Relaxed surfaces of ScNTi3C3 (P4/nmm)

Miller indices refer to the conventional cell with roughly a = 3.1 Å, c = 35.1 Å. A slab's termination, or an adsorbate's site, needn't be the most stable one. Unless it was free, the lattice is the bulk crystal's, which may come from another functional.

A (001) slab (12 C, 4 N, 4 Sc and 12 Ti atoms), relaxed in r2SCAN with the first 24 atoms held:
32
Lattice="3.0883 0 0 0 3.0883 0 0 0 47.6627" pbc="T T F"
C 2.316 2.316 11.848
Ti 0.772 0.772 11.86
C 0.772 0.772 14.01
Ti 2.316 2.316 14.012
Ti 0.772 0.772 16.17
C 2.316 2.316 16.164
C 0.772 0.772 18.319
Ti 2.316 2.316 18.323
Ti 0.772 0.772 20.475
C 2.316 2.316 20.474
C 0.772 0.772 22.628
Ti 2.316 2.316 22.627
Ti 0.772 0.772 24.779
C 2.316 2.316 24.783
C 0.772 0.772 26.937
Ti 2.316 2.316 26.932
Ti 0.772 0.772 29.089
C 2.316 2.316 29.092
Ti 2.316 2.316 31.241
C 0.772 0.772 31.253
Ti 0.772 0.772 33.409
C 2.316 2.316 33.388
N 0.772 0.772 35.63
Sc 2.316 2.316 35.651
Sc 0.772 0.772 7.49
N 2.316 2.316 7.52
C 0.772 0.772 9.705
Ti 2.316 2.316 9.692
Sc 0.772 0.772 37.932
N 2.316 2.316 37.943
N 0.772 0.772 40.168
Sc 2.316 2.316 40.164

A (001) slab (12 C, 4 N, 4 Sc and 12 Ti atoms), relaxed in RPBE with the first 16 atoms held:
32
Lattice="3.1128 0 0 0 3.1128 0 0 0 47.9313" pbc="T T F"
N 2.335 2.335 6.238
Sc 0.778 0.778 6.255
N 0.778 0.778 8.498
Sc 2.335 2.335 8.51
Sc 0.778 0.778 10.824
N 2.335 2.335 10.844
C 0.778 0.778 13.106
Ti 2.335 2.335 13.088
Ti 0.778 0.778 15.269
C 2.335 2.335 15.257
C 0.778 0.778 17.433
Ti 2.335 2.335 17.436
Ti 0.778 0.778 19.609
C 2.335 2.335 19.603
C 0.778 0.778 21.773
Ti 2.335 2.335 21.777
Ti 0.778 0.778 23.944
C 2.335 2.335 23.943
C 0.778 0.778 26.112
Ti 2.335 2.335 26.111
Ti 0.778 0.778 28.278
C 2.335 2.335 28.282
Ti 2.335 2.335 30.446
C 0.778 0.778 30.451
Ti 0.778 0.778 32.619
C 2.335 2.335 32.621
C 0.778 0.778 34.797
Ti 2.335 2.335 34.786
Ti 0.778 0.778 36.968
C 2.335 2.335 36.957
N 0.778 0.778 39.174
Sc 2.335 2.335 39.187

A (001) slab with H added as an adsorbate (48 C, 1 H, 16 N, 16 Sc and 48 Ti atoms), relaxed in RPBE with the first 64 atoms held:
129
Lattice="6.2256 0 0 0 6.2256 0 0 0 47.9313" pbc="T T F"
Sc 2.335 2.335 6.244
Sc 5.447 2.335 6.244
Sc 2.335 5.447 6.244
Sc 5.447 5.447 6.244
N 0.778 0.778 6.257
N 3.891 0.778 6.257
N 0.778 3.891 6.257
N 3.891 3.891 6.257
Ti 0.778 0.778 8.463
Ti 3.891 0.778 8.463
C 2.335 2.335 8.474
C 5.447 2.335 8.474
Ti 0.778 3.891 8.463
Ti 3.891 3.891 8.463
C 2.335 5.447 8.474
C 5.447 5.447 8.474
C 0.778 0.778 10.634
C 3.891 0.778 10.634
Ti 2.335 2.335 10.645
Ti 5.447 2.335 10.645
C 0.778 3.891 10.634
C 3.891 3.891 10.634
Ti 2.335 5.447 10.645
Ti 5.447 5.447 10.645
Ti 0.778 0.778 12.813
Ti 3.891 0.778 12.813
C 2.335 2.335 12.81
C 5.447 2.335 12.81
Ti 0.778 3.891 12.813
Ti 3.891 3.891 12.813
C 2.335 5.447 12.81
C 5.447 5.447 12.81
C 0.778 0.778 14.98
C 3.891 0.778 14.98
Ti 2.335 2.335 14.985
Ti 5.447 2.335 14.985
C 0.778 3.891 14.98
C 3.891 3.891 14.98
Ti 2.335 5.447 14.985
Ti 5.447 5.447 14.985
C 2.335 2.335 17.149
C 5.447 2.335 17.149
C 2.335 5.447 17.149
C 5.447 5.447 17.149
Ti 0.778 0.778 17.153
Ti 3.891 0.778 17.153
Ti 0.778 3.891 17.153
Ti 3.891 3.891 17.153
C 0.778 0.778 19.319
C 3.891 0.778 19.319
Ti 2.335 2.335 19.32
Ti 5.447 2.335 19.32
C 0.778 3.891 19.319
C 3.891 3.891 19.319
Ti 2.335 5.447 19.32
Ti 5.447 5.447 19.32
Ti 0.778 0.778 21.487
Ti 3.891 0.778 21.487
C 2.335 2.335 21.488
C 5.447 2.335 21.488
Ti 0.778 3.891 21.487
Ti 3.891 3.891 21.487
C 2.335 5.447 21.488
C 5.447 5.447 21.488
C 0.779 0.779 23.657
C 3.891 0.779 23.657
Ti 2.335 2.335 23.66
Ti 5.448 2.335 23.66
C 0.779 3.891 23.657
C 3.891 3.891 23.657
Ti 2.335 5.448 23.66
Ti 5.448 5.448 23.66
Ti 0.779 0.779 25.827
Ti 3.892 0.779 25.827
C 2.335 2.335 25.829
C 5.448 2.335 25.828
Ti 0.779 3.892 25.827
Ti 3.892 3.892 25.827
C 2.335 5.448 25.828
C 5.448 5.448 25.829
C 0.779 0.779 28.001
C 3.892 0.779 28.001
Ti 2.336 2.336 27.994
Ti 5.448 2.336 27.997
C 0.779 3.892 28.001
C 3.892 3.892 28.001
Ti 2.336 5.448 27.997
Ti 5.448 5.448 27.994
Ti 0.78 0.78 30.154
Ti 3.892 0.78 30.154
C 2.336 2.336 30.183
C 5.449 2.336 30.182
Ti 0.78 3.892 30.154
Ti 3.892 3.892 30.154
C 2.336 5.449 30.182
C 5.449 5.449 30.184
C 0.78 0.78 32.338
C 3.892 0.78 32.338
Ti 2.336 2.336 32.303
Ti 5.449 2.336 32.317
C 0.78 3.892 32.338
C 3.892 3.892 32.338
Ti 2.336 5.449 32.317
Ti 5.449 5.449 32.301
Sc 0.775 0.775 34.593
Sc 3.898 0.775 34.593
Sc 0.775 3.898 34.593
Sc 3.898 3.898 34.593
N 2.336 2.336 34.693
N 5.449 2.336 34.668
N 2.336 5.449 34.668
N 5.449 5.449 34.699
Sc 2.337 2.337 36.823
Sc 5.449 2.337 36.95
Sc 2.337 5.449 36.95
Sc 5.449 5.449 36.91
N 0.791 0.791 37.041
N 3.882 0.791 37.041
N 0.791 3.882 37.041
N 3.882 3.882 37.041
Sc 0.751 0.751 39.218
Sc 3.923 0.751 39.218
Sc 0.751 3.923 39.218
Sc 3.923 3.923 39.218
N 5.45 2.337 39.265
N 2.337 5.45 39.265
N 5.45 5.45 39.305
N 2.337 2.337 39.619
H 2.336 2.336 40.658

A (001) slab with H added as an adsorbate (48 C, 1 H, 16 N, 16 Sc and 48 Ti atoms), relaxed in RPBE with the first 64 atoms held:
129
Lattice="6.2256 0 0 0 6.2256 0 0 0 47.9313" pbc="T T F"
N 2.335 2.335 6.238
N 5.447 2.335 6.238
N 2.335 5.447 6.238
N 5.447 5.447 6.238
Sc 0.778 0.778 6.255
Sc 3.891 0.778 6.255
Sc 0.778 3.891 6.255
Sc 3.891 3.891 6.255
N 0.778 0.778 8.498
N 3.891 0.778 8.498
Sc 2.335 2.335 8.51
Sc 5.447 2.335 8.51
N 0.778 3.891 8.498
N 3.891 3.891 8.498
Sc 2.335 5.447 8.51
Sc 5.447 5.447 8.51
Sc 0.778 0.778 10.824
Sc 3.891 0.778 10.824
N 2.335 2.335 10.844
N 5.447 2.335 10.844
Sc 0.778 3.891 10.824
Sc 3.891 3.891 10.824
N 2.335 5.447 10.844
N 5.447 5.447 10.844
C 0.778 0.778 13.106
C 3.891 0.778 13.106
Ti 2.335 2.335 13.088
Ti 5.447 2.335 13.088
C 0.778 3.891 13.106
C 3.891 3.891 13.106
Ti 2.335 5.447 13.088
Ti 5.447 5.447 13.088
Ti 0.778 0.778 15.269
Ti 3.891 0.778 15.269
C 2.335 2.335 15.257
C 5.447 2.335 15.257
Ti 0.778 3.891 15.269
Ti 3.891 3.891 15.269
C 2.335 5.447 15.257
C 5.447 5.447 15.257
C 0.778 0.778 17.433
C 3.891 0.778 17.433
Ti 2.335 2.335 17.436
Ti 5.447 2.335 17.436
C 0.778 3.891 17.433
C 3.891 3.891 17.433
Ti 2.335 5.447 17.436
Ti 5.447 5.447 17.436
Ti 0.778 0.778 19.609
Ti 3.891 0.778 19.609
C 2.335 2.335 19.603
C 5.447 2.335 19.603
Ti 0.778 3.891 19.609
Ti 3.891 3.891 19.609
C 2.335 5.447 19.603
C 5.447 5.447 19.603
C 0.778 0.778 21.773
C 3.891 0.778 21.773
Ti 2.335 2.335 21.777
Ti 5.447 2.335 21.777
C 0.778 3.891 21.773
C 3.891 3.891 21.773
Ti 2.335 5.447 21.777
Ti 5.447 5.447 21.777
Ti 0.778 0.778 23.948
Ti 3.891 0.778 23.947
C 2.335 2.335 23.942
C 5.447 2.335 23.942
Ti 0.778 3.891 23.947
Ti 3.891 3.891 23.948
C 2.335 5.447 23.942
C 5.447 5.447 23.942
C 0.778 0.778 26.11
C 3.891 0.778 26.111
Ti 2.335 2.335 26.116
Ti 5.447 2.335 26.116
C 0.778 3.891 26.111
C 3.891 3.891 26.111
Ti 2.335 5.447 26.116
Ti 5.447 5.447 26.116
Ti 0.778 0.778 28.283
Ti 3.891 0.778 28.284
C 2.335 2.335 28.281
C 5.447 2.335 28.281
Ti 0.778 3.891 28.284
Ti 3.891 3.891 28.283
C 2.335 5.447 28.281
C 5.447 5.447 28.281
Ti 2.334 2.334 30.448
Ti 5.448 2.334 30.448
Ti 2.334 5.448 30.448
Ti 5.448 5.448 30.448
C 0.778 0.778 30.453
C 3.891 0.778 30.451
C 0.778 3.891 30.451
C 3.891 3.891 30.456
Ti 0.778 0.778 32.604
Ti 3.891 0.778 32.62
C 2.335 2.335 32.626
C 5.447 2.335 32.626
Ti 0.778 3.891 32.62
Ti 3.891 3.891 32.602
C 2.335 5.447 32.626
C 5.447 5.447 32.626
C 0.778 0.778 34.8
C 3.891 0.778 34.8
Ti 2.343 2.343 34.769
Ti 5.439 2.343 34.769
C 0.778 3.891 34.8
C 3.891 3.891 34.822
Ti 2.343 5.439 34.769
Ti 5.439 5.439 34.769
Ti 0.778 0.778 36.812
Ti 3.891 3.891 36.941
Ti 3.891 0.778 36.976
C 2.323 2.323 36.983
C 5.459 2.323 36.983
Ti 0.778 3.891 36.976
C 2.323 5.459 36.983
C 5.459 5.459 36.983
N 3.891 0.778 39.199
Sc 2.357 2.357 39.214
Sc 5.425 2.357 39.214
N 0.778 3.891 39.199
Sc 2.357 5.425 39.214
Sc 5.425 5.425 39.214
N 3.891 3.891 39.266
N 0.778 0.778 39.718
H 0.778 0.778 40.759

A (001) slab (48 C, 16 N, 16 Sc and 48 Ti atoms), relaxed in RPBE with the first 64 atoms held:
128
Lattice="6.2256 0 0 0 6.2256 0 0 0 47.9313" pbc="T T F"
Sc 2.335 2.335 6.244
Sc 5.447 2.335 6.244
Sc 2.335 5.447 6.244
Sc 5.447 5.447 6.244
N 0.778 0.778 6.257
N 3.891 0.778 6.257
N 0.778 3.891 6.257
N 3.891 3.891 6.257
Ti 0.778 0.778 8.463
Ti 3.891 0.778 8.463
C 2.335 2.335 8.474
C 5.447 2.335 8.474
Ti 0.778 3.891 8.463
Ti 3.891 3.891 8.463
C 2.335 5.447 8.474
C 5.447 5.447 8.474
C 0.778 0.778 10.634
C 3.891 0.778 10.634
Ti 2.335 2.335 10.645
Ti 5.447 2.335 10.645
C 0.778 3.891 10.634
C 3.891 3.891 10.634
Ti 2.335 5.447 10.645
Ti 5.447 5.447 10.645
Ti 0.778 0.778 12.813
Ti 3.891 0.778 12.813
C 2.335 2.335 12.81
C 5.447 2.335 12.81
Ti 0.778 3.891 12.813
Ti 3.891 3.891 12.813
C 2.335 5.447 12.81
C 5.447 5.447 12.81
C 0.778 0.778 14.98
C 3.891 0.778 14.98
Ti 2.335 2.335 14.985
Ti 5.447 2.335 14.985
C 0.778 3.891 14.98
C 3.891 3.891 14.98
Ti 2.335 5.447 14.985
Ti 5.447 5.447 14.985
C 2.335 2.335 17.149
C 5.447 2.335 17.149
C 2.335 5.447 17.149
C 5.447 5.447 17.149
Ti 0.778 0.778 17.153
Ti 3.891 0.778 17.153
Ti 0.778 3.891 17.153
Ti 3.891 3.891 17.153
C 0.778 0.778 19.319
C 3.891 0.778 19.319
Ti 2.335 2.335 19.32
Ti 5.447 2.335 19.32
C 0.778 3.891 19.319
C 3.891 3.891 19.319
Ti 2.335 5.447 19.32
Ti 5.447 5.447 19.32
Ti 0.778 0.778 21.487
Ti 3.891 0.778 21.487
C 2.335 2.335 21.488
C 5.447 2.335 21.488
Ti 0.778 3.891 21.487
Ti 3.891 3.891 21.487
C 2.335 5.447 21.488
C 5.447 5.447 21.488
C 0.778 0.778 23.657
C 3.891 0.778 23.657
Ti 2.335 2.335 23.655
Ti 5.447 2.335 23.656
C 0.778 3.891 23.657
C 3.891 3.891 23.657
Ti 2.335 5.447 23.656
Ti 5.447 5.447 23.655
Ti 0.778 0.778 25.824
Ti 3.891 0.778 25.824
C 2.335 2.335 25.826
C 5.447 2.335 25.826
Ti 0.778 3.891 25.824
Ti 3.891 3.891 25.824
C 2.335 5.447 25.826
C 5.447 5.447 25.826
C 0.778 0.778 27.995
C 3.891 0.778 27.995
Ti 2.335 2.335 27.994
Ti 5.447 2.335 27.995
C 0.778 3.891 27.995
C 3.891 3.891 27.995
Ti 2.335 5.447 27.995
Ti 5.447 5.447 27.994
Ti 0.778 0.778 30.16
Ti 3.891 0.778 30.16
C 2.335 2.335 30.171
C 5.447 2.335 30.171
Ti 0.778 3.891 30.16
Ti 3.891 3.891 30.16
C 2.335 5.447 30.171
C 5.447 5.447 30.171
C 0.778 0.778 32.322
C 3.891 0.778 32.322
Ti 2.335 2.335 32.338
Ti 5.447 2.335 32.342
C 0.778 3.891 32.322
C 3.891 3.891 32.322
Ti 2.335 5.447 32.342
Ti 5.447 5.447 32.338
Sc 0.778 0.778 34.603
Sc 3.891 0.778 34.603
N 2.335 2.335 34.588
N 5.447 2.335 34.583
Sc 0.778 3.891 34.603
Sc 3.891 3.891 34.603
N 2.335 5.447 34.583
N 5.447 5.447 34.588
N 0.778 0.778 36.928
N 3.891 0.778 36.928
Sc 2.335 2.335 36.916
Sc 5.447 2.335 36.917
N 0.778 3.891 36.928
N 3.891 3.891 36.928
Sc 2.335 5.447 36.917
Sc 5.447 5.447 36.916
Sc 0.778 0.778 39.171
Sc 3.891 0.778 39.171
N 2.335 2.335 39.189
N 5.447 2.335 39.186
Sc 0.778 3.891 39.171
Sc 3.891 3.891 39.171
N 2.335 5.447 39.186
N 5.447 5.447 39.188
